Relaxed structures from a DFT study of a Si vacancy near the interface of pseudomorphic Si0.5Ge0.5 on Si(001)

They can include metastable forms and reference structures, such as a clean host or a free molecule. Learned potentials proposed many of the starting structures, and made any amorphous part.

A periodic cell (Ge60Si179), relaxed in r2SCAN:
239
Lattice="12.174 0 0 0 12.174 0 0 0 33.1968" pbc="T T T"
Ge 7.91 0.597 0.705
Si 11.589 1.82 0.687
Si 3.043 3.023 0.741
Si 6.672 4.267 0.686
Ge 10.342 5.475 0.677
Ge 1.832 6.671 0.722
Si 5.464 7.965 0.699
Ge 9.117 9.164 0.713
Ge 0.627 10.314 0.706
Si 4.269 11.571 0.734
Ge 0.024 0.021 2.118
Si 3.655 1.206 2.118
Ge 7.251 2.454 2.121
Ge 10.994 3.634 2.106
Si 2.414 4.821 2.118
Ge 6.073 6.111 2.066
Ge 9.787 7.32 2.14
Si 1.227 8.499 2.124
Si 4.891 9.762 2.106
Si 8.482 10.962 2.137
Si 1.865 0.61 3.516
Si 5.443 1.793 3.525
Ge 9.13 3.044 3.53
Si 0.624 4.266 3.522
Ge 4.226 5.48 3.51
Ge 7.9 6.731 3.534
Si 11.641 7.885 3.523
Ge 3.051 9.146 3.512
Si 6.683 10.364 3.517
Ge 10.322 11.555 3.518
Ge 1.225 2.43 4.927
Ge 4.862 3.623 4.947
Si 0.037 6.076 4.894
Si 3.642 7.311 4.912
Si 7.287 8.565 4.903
Ge 10.998 9.699 4.918
Si 2.455 10.995 4.908
Si 6.075 12.171 4.905
Ge 9.728 1.211 4.995
Ge 8.505 4.877 4.97
Si 7.849 0.616 6.324
Ge 10.409 5.49 6.344
Ge 1.848 6.668 6.337
Ge 5.471 7.913 6.291
Ge 9.125 9.081 6.327
Si 4.254 11.587 6.272
Si 11.592 1.813 6.364
Si 3.025 3.062 6.355
Si 6.689 4.224 6.35
Ge 0.644 10.412 6.355
Ge 3.621 1.208 7.713
Si 7.267 2.417 7.708
Si 11.032 3.636 7.698
Ge 6.086 6.062 7.745
Ge 4.846 9.781 7.709
Ge 8.549 10.983 7.715
Si 0.003 0.043 7.795
Si 2.477 4.847 7.763
Si 9.726 7.276 7.771
Ge 1.203 8.525 7.776
Ge 9.169 3.04 9.021
Si 5.448 1.847 9.088
Si 7.916 6.694 9.123
Ge 6.708 10.36 9.145
Si 10.364 11.559 9.137
Si 1.814 0.622 9.177
Ge 0.642 4.241 9.174
Si 4.274 5.431 9.156
Ge 11.514 7.908 9.216
Ge 3.048 9.151 9.211
Ge 6.12 0.084 10.539
Ge 9.713 1.219 10.524
Si 4.875 3.605 10.518
Ge 8.494 4.841 10.492
Si 1.27 2.418 10.601
Si 0.015 6.065 10.589
Ge 3.671 7.235 10.593
Ge 7.319 8.497 10.577
Si 10.906 9.787 10.57
Si 2.427 11.013 10.563
Ge 6.83 3.771 11.932
Ge 0.593 10.391 11.948
Si 7.809 1.012 11.953
Ge 11.564 1.845 11.976
Si 3.103 3.02 11.965
Ge 10.309 5.511 11.951
Si 1.817 6.617 11.976
Si 5.541 7.743 11.975
Si 9.077 9.33 11.969
Ge 4.279 11.585 11.965
Ge 1.22 8.486 13.333
Ge 4.945 9.654 13.331
Si 8.506 11.249 13.316
Si 0.047 0.039 13.387
Si 3.902 1.306 13.382
Ge 10.696 3.609 13.44
Si 2.375 4.795 13.363
Ge 6.117 5.811 13.364
Ge 9.64 7.413 13.351
Ge 1.966 0.663 14.723
Si 0.505 4.228 14.739
Si 10.369 11.627 14.739
Ge 5.884 1.963 14.807
Si 8.71 2.943 14.818
Si 4.203 5.389 14.777
Si 7.88 6.629 14.771
Ge 11.522 7.957 14.783
Ge 3.084 9.071 14.775
Ge 6.764 10.426 14.753
Si 6.113 0.029 16.211
Ge 9.691 1.238 16.18
Ge 1.216 2.465 16.174
Si 4.887 3.654 16.199
Si 8.477 4.846 16.18
Ge 12.156 6.062 16.166
Si 3.668 7.228 16.161
Ge 7.313 8.498 16.152
Si 10.929 9.811 16.151
Ge 2.466 10.959 16.178
Si 1.844 6.684 17.544
Si 5.454 7.904 17.544
Si 9.154 9.133 17.546
Si 0.58 10.366 17.533
Si 7.903 0.566 17.614
Si 11.553 1.838 17.568
Si 3.071 3.05 17.566
Si 6.67 4.306 17.584
Si 10.312 5.44 17.55
Si 4.293 11.588 17.569
Si 12.162 0.003 18.915
Si 3.652 1.223 18.928
Si 7.294 2.443 18.915
Si 10.948 3.65 18.932
Si 2.444 4.874 18.923
Si 6.079 6.116 18.946
Si 9.742 7.295 18.899
Si 1.211 8.526 18.884
Si 4.869 9.738 18.909
Si 8.523 10.923 18.948
Si 1.817 0.611 20.277
Si 5.477 1.836 20.287
Si 9.119 3.04 20.285
Si 0.612 4.263 20.279
Si 4.256 5.491 20.296
Si 7.92 6.71 20.283
Si 11.571 7.902 20.262
Si 3.032 9.14 20.261
Si 6.688 10.328 20.29
Si 10.349 11.557 20.289
Si 9.733 1.213 21.643
Si 1.213 2.436 21.639
Si 4.867 3.659 21.649
Si 8.52 4.875 21.639
Si 0.002 6.089 21.639
Si 3.64 7.319 21.64
Si 10.962 9.727 21.636
Si 2.429 10.957 21.635
Si 6.084 12.172 21.636
Si 7.305 8.519 21.657
Si 7.908 0.604 23.002
Si 11.56 1.827 23
Si 3.038 3.046 23.002
Si 6.696 4.266 23.004
Si 10.348 5.48 22.999
Si 1.822 6.702 23.004
Si 5.471 7.913 23.004
Si 9.136 9.13 23.005
Si 0.607 10.345 23
Si 4.256 11.566 22.996
Si 12.17 0 24.359
Si 3.649 1.218 24.358
Si 7.304 2.435 24.36
Si 10.955 3.654 24.362
Si 2.431 4.872 24.361
Si 6.082 6.088 24.366
Si 9.74 7.303 24.365
Si 1.214 8.524 24.367
Si 4.867 9.742 24.36
Si 8.523 10.956 24.364
Si 1.823 0.612 25.719
Si 5.477 1.826 25.718
Si 9.13 3.043 25.722
Si 0.606 4.266 25.723
Si 4.257 5.476 25.724
Si 7.912 6.695 25.724
Si 11.563 7.916 25.728
Si 3.042 9.133 25.721
Si 6.694 10.346 25.721
Si 10.346 11.568 25.725
Si 6.085 0 27.079
Si 9.739 1.219 27.087
Si 1.217 2.44 27.081
Si 4.87 3.65 27.083
Si 8.52 4.867 27.085
Si 12.172 6.09 27.088
Si 3.648 7.305 27.08
Si 7.302 8.521 27.083
Si 10.953 9.742 27.088
Si 2.434 10.961 27.078
Si 7.908 0.609 28.442
Si 11.568 1.829 28.444
Si 3.044 3.046 28.443
Si 6.695 4.256 28.446
Si 10.345 5.477 28.446
Si 1.825 6.701 28.446
Si 5.474 7.907 28.438
Si 9.124 9.133 28.447
Si 0.611 10.354 28.44
Si 4.259 11.567 28.439
Si 0.011 0.005 29.805
Si 3.651 1.219 29.802
Si 7.299 2.429 29.811
Si 10.959 3.652 29.808
Si 2.439 4.874 29.805
Si 6.079 6.082 29.802
Si 9.729 7.303 29.804
Si 1.218 8.533 29.802
Si 4.868 9.736 29.791
Si 8.518 10.962 29.807
Si 1.837 0.608 31.176
Si 5.466 1.828 31.174
Si 9.13 3.038 31.165
Si 0.619 4.255 31.163
Si 4.26 5.479 31.177
Si 7.898 6.696 31.165
Si 11.56 7.919 31.151
Si 3.05 9.134 31.162
Si 6.685 10.349 31.158
Si 10.355 11.575 31.155
Si 9.766 1.222 32.527
Si 1.236 2.436 32.539
Si 4.847 3.648 32.546
Si 8.484 4.856 32.513
Si 0.005 6.092 32.492
Si 3.669 7.319 32.527
Si 7.279 8.524 32.52
Si 10.955 9.747 32.503
Si 2.474 10.959 32.534
Si 6.059 12.164 32.522

A periodic cell (Ge60Si179), relaxed in r2SCAN:
239
Lattice="12.174 0 0 0 12.174 0 0 0 33.1968" pbc="T T T"
Ge 7.909 0.576 0.704
Si 11.586 1.8 0.689
Si 3.043 3.002 0.734
Si 6.676 4.246 0.679
Ge 10.349 5.451 0.679
Ge 1.836 6.655 0.723
Si 5.472 7.943 0.693
Ge 9.121 9.143 0.717
Ge 0.627 10.293 0.716
Si 4.268 11.554 0.736
Ge 0.015 0 2.123
Si 3.647 1.187 2.118
Ge 7.246 2.433 2.116
Ge 10.998 3.607 2.115
Si 2.412 4.794 2.11
Ge 6.074 6.084 2.059
Ge 9.786 7.29 2.14
Si 1.225 8.472 2.135
Si 4.899 9.736 2.096
Si 8.479 10.939 2.138
Si 1.854 0.595 3.517
Si 5.441 1.763 3.522
Ge 9.124 3.014 3.527
Si 0.634 4.235 3.529
Ge 4.228 5.433 3.495
Ge 7.898 6.694 3.531
Si 11.637 7.84 3.533
Ge 3.068 9.113 3.501
Si 6.681 10.331 3.518
Ge 10.314 11.521 3.524
Si 0.02 6.024 4.912
Si 3.635 7.255 4.886
Si 7.277 8.521 4.898
Ge 10.98 9.651 4.918
Si 2.473 10.972 4.876
Si 6.079 12.143 4.901
Ge 9.724 1.185 4.994
Ge 1.237 2.413 4.955
Ge 4.859 3.584 4.951
Ge 8.489 4.837 4.973
Si 7.851 0.579 6.326
Ge 1.852 6.614 6.326
Ge 5.457 7.837 6.268
Ge 9.107 9.02 6.337
Ge 0.669 10.36 6.296
Si 4.252 11.578 6.263
Si 11.579 1.803 6.366
Si 3.05 3.022 6.397
Si 6.68 4.173 6.362
Ge 10.382 5.422 6.366
Ge 4.789 9.714 7.628
Si 0.074 0.007 7.698
Si 7.269 2.37 7.729
Ge 1.192 8.478 7.734
Ge 8.548 10.937 7.704
Ge 3.699 1.181 7.78
Si 10.964 3.576 7.764
Si 2.468 4.815 7.783
Ge 6.058 5.998 7.753
Si 9.688 7.197 7.791
Ge 6.635 10.275 9.039
Si 10.469 11.499 9.01
Si 1.827 0.599 9.148
Ge 9.102 2.939 9.145
Si 5.535 1.82 9.202
Ge 0.605 4.221 9.168
Si 4.259 5.397 9.199
Si 7.885 6.551 9.159
Ge 11.513 7.845 9.175
Ge 3.015 9.124 9.178
Ge 9.783 1.025 10.496
Ge 7.276 8.43 10.471
Si 10.936 9.747 10.471
Si 2.404 10.988 10.535
Si 1.239 2.394 10.553
Si 4.884 3.603 10.611
Si 12.161 6.043 10.591
Ge 3.645 7.245 10.596
Ge 6.16 12.102 10.552
Ge 8.405 4.726 10.655
Si 8.996 9.469 11.743
Si 8.239 11.857 11.736
Ge 11.566 1.819 11.943
Si 3.015 3.05 11.931
Ge 0.56 10.391 11.924
Ge 4.235 11.6 11.936
Ge 10.26 5.568 11.976
Si 1.785 6.644 11.978
Si 5.502 7.873 11.959
Ge 6.629 3.904 12.267
Si 3.694 1.296 13.313
Ge 9.588 7.58 13.297
Ge 1.226 8.528 13.335
Ge 4.98 9.77 13.339
Si 0.007 0.033 13.389
Ge 10.798 3.628 13.401
Si 2.373 4.838 13.361
Ge 6.036 6.025 13.38
Si 8.373 0.15 13.963
Ge 5.551 2.009 14.649
Ge 1.874 0.66 14.742
Si 0.536 4.268 14.743
Si 7.875 6.708 14.748
Si 8.966 2.721 14.753
Si 4.164 5.51 14.784
Ge 11.501 8.016 14.761
Ge 3.106 9.14 14.773
Ge 6.792 10.607 14.796
Si 10.439 11.717 14.883
Si 8.471 4.772 16.026
Si 4.867 3.745 16.148
Ge 12.135 6.106 16.143
Ge 7.337 8.591 16.146
Si 6.065 0.178 16.21
Ge 1.233 2.509 16.188
Si 3.636 7.309 16.182
Si 10.935 9.832 16.188
Ge 2.469 11 16.198
Ge 9.906 1.306 16.397
Si 6.693 4.327 17.509
Si 10.277 5.429 17.48
Si 1.814 6.742 17.548
Si 5.459 7.976 17.524
Si 7.919 0.658 17.593
Si 3.086 3.104 17.554
Si 9.156 9.177 17.573
Si 0.591 10.401 17.56
Si 4.277 11.681 17.594
Si 11.698 1.917 17.743
Si 7.307 2.506 18.911
Si 2.446 4.926 18.911
Si 6.099 6.151 18.887
Si 9.735 7.294 18.869
Si 1.206 8.564 18.908
Si 4.877 9.801 18.902
Si 8.514 10.99 18.936
Si 0.047 0.02 18.987
Si 3.648 1.295 18.955
Si 10.971 3.742 18.978
Si 1.853 0.645 20.336
Si 5.494 1.885 20.289
Si 9.129 3.089 20.293
Si 0.633 4.335 20.309
Si 4.278 5.529 20.264
Si 7.919 6.733 20.264
Si 11.557 7.922 20.256
Si 3.045 9.181 20.263
Si 6.695 10.373 20.29
Si 10.347 11.602 20.292
Si 6.092 0.038 21.638
Si 9.738 1.255 21.648
Si 4.875 3.705 21.644
Si 8.523 4.914 21.645
Si 3.661 7.35 21.627
Si 7.311 8.547 21.643
Si 10.951 9.754 21.626
Si 1.214 2.483 21.656
Si 0.017 6.143 21.665
Si 2.458 10.982 21.664
Si 7.916 0.633 23.005
Si 11.563 1.861 23.009
Si 3.05 3.082 23.004
Si 6.702 4.297 23.008
Si 10.355 5.511 23.005
Si 1.846 6.742 23.01
Si 5.485 7.938 23.001
Si 9.136 9.152 23.004
Si 0.608 10.366 22.993
Si 4.281 11.591 23.015
Si -0.001 0.021 24.356
Si 3.657 1.246 24.361
Si 7.307 2.46 24.362
Si 10.956 3.682 24.369
Si 2.44 4.902 24.366
Si 6.088 6.114 24.37
Si 9.744 7.328 24.369
Si 1.225 8.555 24.371
Si 4.884 9.76 24.368
Si 8.526 10.977 24.363
Si 1.829 0.627 25.715
Si 5.483 1.844 25.723
Si 9.133 3.059 25.727
Si 0.613 4.285 25.723
Si 4.265 5.495 25.729
Si 7.919 6.712 25.729
Si 11.572 7.931 25.728
Si 3.053 9.154 25.726
Si 6.707 10.359 25.729
Si 10.352 11.581 25.724
Si 6.09 0.012 27.081
Si 9.742 1.23 27.086
Si 1.22 2.451 27.078
Si 4.874 3.663 27.086
Si 8.522 4.879 27.089
Si 0.002 6.103 27.09
Si 3.652 7.319 27.084
Si 7.31 8.532 27.091
Si 10.958 9.754 27.088
Si 2.44 10.977 27.081
Si 7.914 0.612 28.444
Si 11.574 1.832 28.443
Si 3.048 3.049 28.443
Si 6.699 4.261 28.45
Si 10.351 5.481 28.447
Si 1.83 6.705 28.449
Si 5.48 7.913 28.442
Si 0.617 10.359 28.44
Si 4.265 11.573 28.442
Si 9.134 9.137 28.451
Si 0.012 0.004 29.804
Si 3.652 1.219 29.805
Si 7.301 2.428 29.811
Si 10.962 3.651 29.807
Si 2.441 4.873 29.804
Si 6.083 6.083 29.805
Si 9.735 7.303 29.806
Si 1.22 8.534 29.804
Si 4.87 9.737 29.794
Si 8.521 10.963 29.81
Si 1.838 0.596 31.176
Si 5.469 1.82 31.173
Si 9.134 3.029 31.163
Si 0.622 4.246 31.163
Si 4.263 5.472 31.175
Si 7.906 6.687 31.165
Si 11.565 7.912 31.155
Si 3.053 9.128 31.164
Si 6.688 10.341 31.16
Si 10.359 11.567 31.158
Si 9.764 1.211 32.527
Si 1.233 2.42 32.538
Si 4.847 3.636 32.543
Si 8.49 4.842 32.511
Si 0.009 6.08 32.494
Si 3.67 7.308 32.526
Si 7.285 8.511 32.519
Si 10.957 9.736 32.508
Si 2.471 10.946 32.538
Si 6.057 12.154 32.523

A periodic cell (Ge60Si179, charge +1, net moment 1 μB), relaxed in r2SCAN:
239
Lattice="12.174 0 0 0 12.174 0 0 0 33.1968" pbc="T T T"
Ge 7.911 0.596 0.703
Si 11.591 1.819 0.685
Si 3.046 3.023 0.741
Si 6.674 4.266 0.684
Ge 10.344 5.474 0.675
Ge 1.833 6.671 0.72
Si 5.464 7.964 0.698
Ge 9.117 9.163 0.711
Ge 0.628 10.313 0.704
Si 4.27 11.571 0.733
Ge 0.025 0.02 2.12
Si 3.655 1.206 2.118
Ge 7.251 2.454 2.121
Ge 10.996 3.634 2.106
Si 2.415 4.822 2.118
Ge 6.073 6.111 2.065
Ge 9.786 7.319 2.14
Si 1.226 8.499 2.125
Si 4.891 9.761 2.106
Si 8.481 10.962 2.138
Si 1.866 0.609 3.516
Si 5.444 1.793 3.525
Ge 9.132 3.043 3.528
Si 0.627 4.265 3.524
Ge 4.228 5.481 3.512
Ge 7.901 6.729 3.534
Si 11.641 7.884 3.524
Ge 3.052 9.146 3.513
Si 6.682 10.363 3.518
Ge 10.321 11.555 3.517
Ge 1.226 2.43 4.93
Ge 4.862 3.623 4.949
Si 0.036 6.075 4.897
Si 3.64 7.311 4.915
Si 7.283 8.564 4.907
Ge 10.994 9.699 4.92
Si 2.454 10.995 4.911
Si 6.075 12.171 4.908
Ge 9.729 1.213 4.998
Ge 8.504 4.877 4.972
Si 7.849 0.618 6.326
Ge 10.408 5.488 6.348
Ge 1.849 6.667 6.342
Ge 5.471 7.912 6.298
Ge 9.123 9.08 6.33
Si 4.255 11.588 6.276
Si 11.592 1.814 6.367
Si 3.027 3.062 6.358
Si 6.69 4.224 6.354
Ge 0.642 10.412 6.356
Ge 3.623 1.209 7.72
Si 7.267 2.418 7.715
Si 11.03 3.637 7.705
Ge 4.841 9.783 7.715
Ge 8.546 10.986 7.721
Si 0.002 0.045 7.798
Si 2.477 4.846 7.768
Ge 6.082 6.059 7.752
Si 9.722 7.274 7.777
Ge 1.2 8.525 7.775
Ge 9.166 3.039 9.031
Si 5.451 1.848 9.096
Si 7.912 6.692 9.132
Ge 6.707 10.361 9.149
Si 10.364 11.56 9.14
Si 1.813 0.623 9.179
Ge 0.641 4.243 9.178
Si 4.275 5.431 9.166
Ge 11.514 7.909 9.216
Ge 3.044 9.152 9.212
Ge 6.115 0.085 10.548
Ge 9.712 1.219 10.533
Si 4.87 3.602 10.53
Ge 8.495 4.839 10.506
Si 1.268 2.42 10.601
Si 0.016 6.069 10.589
Ge 3.666 7.239 10.595
Ge 7.315 8.499 10.58
Si 10.903 9.787 10.571
Si 2.42 11.012 10.563
Ge 0.59 10.39 11.948
Si 7.811 0.994 11.965
Ge 11.566 1.845 11.977
Si 3.095 3.022 11.969
Ge 6.821 3.786 11.955
Ge 10.315 5.516 11.954
Si 1.817 6.621 11.979
Si 5.536 7.754 11.975
Si 9.079 9.326 11.97
Ge 4.271 11.584 11.965
Ge 1.217 8.49 13.334
Ge 4.939 9.659 13.333
Si 8.506 11.239 13.319
Si 0.042 0.038 13.386
Si 3.884 1.304 13.38
Ge 10.711 3.616 13.438
Si 2.375 4.801 13.364
Ge 6.11 5.828 13.367
Ge 9.641 7.415 13.352
Ge 1.956 0.661 14.725
Si 0.513 4.234 14.741
Si 10.369 11.624 14.738
Ge 5.86 1.96 14.791
Si 8.732 2.954 14.805
Si 4.2 5.397 14.776
Si 7.88 6.637 14.77
Ge 11.523 7.958 14.784
Ge 3.081 9.074 14.776
Ge 6.762 10.425 14.753
Si 6.113 0.032 16.202
Ge 9.691 1.24 16.171
Ge 1.215 2.468 16.172
Si 4.886 3.66 16.191
Si 8.476 4.851 16.173
Ge 12.155 6.065 16.167
Si 3.665 7.234 16.162
Ge 7.311 8.501 16.154
Si 10.927 9.811 16.151
Ge 2.463 10.96 16.177
Si 10.312 5.442 17.547
Si 1.844 6.688 17.544
Si 5.453 7.906 17.543
Si 9.154 9.136 17.545
Si 0.579 10.366 17.533
Si 7.901 0.573 17.605
Si 11.553 1.841 17.564
Si 3.073 3.051 17.561
Si 6.671 4.305 17.577
Si 4.293 11.591 17.563
Si 12.16 0.005 18.91
Si 3.652 1.226 18.924
Si 7.293 2.446 18.911
Si 10.945 3.652 18.928
Si 2.443 4.875 18.919
Si 6.078 6.116 18.94
Si 9.74 7.297 18.897
Si 1.209 8.528 18.884
Si 4.87 9.741 18.905
Si 8.521 10.928 18.941
Si 1.817 0.613 20.273
Si 5.477 1.837 20.285
Si 9.118 3.042 20.283
Si 0.611 4.263 20.275
Si 4.256 5.491 20.292
Si 7.919 6.71 20.279
Si 11.57 7.903 20.26
Si 3.032 9.142 20.258
Si 6.689 10.332 20.287
Si 10.348 11.56 20.286
Si 6.083 0 21.634
Si 9.731 1.215 21.641
Si 1.211 2.437 21.636
Si 4.865 3.661 21.646
Si 8.519 4.876 21.637
Si 0.001 6.089 21.636
Si 3.64 7.321 21.636
Si 10.959 9.729 21.633
Si 2.427 10.96 21.632
Si 7.303 8.52 21.653
Si 7.908 0.605 23
Si 11.56 1.828 22.998
Si 3.038 3.047 22.999
Si 6.695 4.267 23.002
Si 10.348 5.481 22.997
Si 1.822 6.703 23.001
Si 5.471 7.914 23.002
Si 9.135 9.131 23.003
Si 0.606 10.346 22.997
Si 4.256 11.568 22.994
Si 12.168 0.001 24.357
Si 3.647 1.22 24.356
Si 7.303 2.436 24.358
Si 10.954 3.655 24.36
Si 2.43 4.874 24.359
Si 6.081 6.089 24.364
Si 9.739 7.304 24.363
Si 1.212 8.525 24.364
Si 4.865 9.743 24.358
Si 8.521 10.957 24.362
Si 1.823 0.612 25.717
Si 5.476 1.827 25.716
Si 9.129 3.043 25.721
Si 0.605 4.266 25.721
Si 4.257 5.477 25.722
Si 7.912 6.695 25.722
Si 11.562 7.916 25.726
Si 3.042 9.133 25.719
Si 6.693 10.347 25.719
Si 10.345 11.568 25.723
Si 6.084 0.001 27.077
Si 9.738 1.22 27.085
Si 1.216 2.441 27.079
Si 4.869 3.65 27.081
Si 8.519 4.867 27.083
Si 12.171 6.091 27.086
Si 3.647 7.305 27.078
Si 7.301 8.521 27.081
Si 10.952 9.743 27.086
Si 2.433 10.962 27.076
Si 7.908 0.609 28.441
Si 11.569 1.829 28.442
Si 3.044 3.046 28.441
Si 6.695 4.255 28.444
Si 10.345 5.477 28.445
Si 1.825 6.7 28.445
Si 5.474 7.907 28.436
Si 9.124 9.133 28.445
Si 0.611 10.354 28.438
Si 4.259 11.567 28.437
Si 0.011 0.006 29.803
Si 3.651 1.219 29.801
Si 7.298 2.429 29.809
Si 10.959 3.652 29.806
Si 2.439 4.874 29.803
Si 6.079 6.082 29.8
Si 9.728 7.304 29.802
Si 1.217 8.533 29.801
Si 4.868 9.736 29.79
Si 8.517 10.963 29.805
Si 11.56 7.919 31.149
Si 1.839 0.607 31.174
Si 5.467 1.827 31.172
Si 9.131 3.037 31.163
Si 0.62 4.254 31.161
Si 4.261 5.478 31.174
Si 7.898 6.696 31.163
Si 3.05 9.134 31.16
Si 6.685 10.349 31.156
Si 10.355 11.574 31.153
Si 9.767 1.223 32.526
Si 1.238 2.436 32.539
Si 4.847 3.648 32.544
Si 8.484 4.856 32.511
Si 0.005 6.092 32.49
Si 3.669 7.319 32.525
Si 7.278 8.524 32.519
Si 10.955 9.748 32.502
Si 2.474 10.959 32.532
Si 6.059 12.165 32.521
